Relaxed crystal structures

Sc6CoRu5 (Immm), relaxed in r2SCAN:
{"group": "Immm", "cell": {"a": 4.512, "b": 6.377, "c": 13.521}, "sites": [["Sc", "4g", 0, 0.2518, 0], ["Sc", "8l", 0, 0.2489, 0.3324], ["Co", "2b", 0, 0.5, 0.5], ["Ru", "2c", 0.5, 0.5, 0], ["Ru", "4i", 0, 0, 0.1646], ["Ru", "4j", 0.5, 0, 0.3334]]}

Sc3Sn (P63/mmc), relaxed in r2SCAN:
{"group": "P6_3/mmc", "cell": {"a": 6.364, "c": 5.197}, "sites": [["Sc", "6h", 0.8309, 0.6618, 0.25], ["Sn", "2c", "1/3", "2/3", 0.25]]}

Sc6FeCu5 (Immm), relaxed in r2SCAN:
{"group": "Immm", "cell": {"a": 4.567, "b": 6.426, "c": 13.721}, "sites": [["Sc", "4g", 0, 0.2436, 0], ["Sc", "8l", 0, 0.2535, 0.3359], ["Fe", "2b", 0, 0.5, 0.5], ["Cu", "2c", 0.5, 0.5, 0], ["Cu", "4i", 0, 0, 0.165], ["Cu", "4j", 0.5, 0, 0.3329]]}
